Relaxed crystal structures

NaTlF4 (P4/mmm), relaxed in r2SCAN+rVV10:
{"group": "P4/mmm", "cell": {"a": 3.748, "c": 5.422}, "sites": [["Na", "1a", 0, 0, 0], ["Tl", "1d", 0.5, 0.5, 0.5], ["F", "4i", 0, 0.5, 0.263]]}

InAlF4 (C2/c), relaxed in r2SCAN+rVV10:
{"group": "I2/a", "cell": {"a": 12.555, "b": 4.913, "c": 5.089, "beta": 89.08}, "sites": [["Al", "4a", 0, 0, 0], ["In", "4e", 0.25, 0.5153, 0], ["F", "8f", 0.1348, 0.1054, -0.0198], ["F", "8f", -0.0319, 0.288, 0.2163]]}

MgSnF4 (C2/c), relaxed in r2SCAN+rVV10:
{"group": "C2/c", "cell": {"a": 12.157, "b": 4.912, "c": 5.366, "beta": 107.84}, "sites": [["Mg", "4c", 0.25, 0.25, 0], ["Sn", "4e", 0, 0.2351, 0.25], ["F", "8f", 0.1913, 0.0565, 0.663], ["F", "8f", 0.0944, 0.4188, 0.9612]]}

MgSnF4 (P-1), relaxed in r2SCAN+rVV10:
{"group": "P-1", "cell": {"a": 4.927, "b": 5.374, "c": 6.542, "alpha": 73.23, "beta": 70.51, "gamma": 89.76}, "sites": [["Mg", "1a", 0, 0, 0], ["Mg", "1e", 0.5, 0.5, 0], ["Sn", "2i", 0.239, 0.7351, 0.5605], ["F", "2i", 0.0194, 0.9672, 0.3073], ["F", "2i", 0.1845, 0.4512, 0.3031], ["F", "2i", 0.2393, 0.343, 0.8841], ["F", "2i", 0.3464, 0.8266, 0.8832]]}

GaAlF4 (C2/c), relaxed in r2SCAN+rVV10:
{"group": "C2/c", "cell": {"a": 12.615, "b": 4.752, "c": 5.139, "beta": 107.58}, "sites": [["Al", "4c", 0.25, 0.25, 0], ["Ga", "4e", 0, 0.248, 0.25], ["F", "8f", 0.2114, 0.0377, 0.689], ["F", "8f", 0.1116, 0.3812, 0.9164]]}
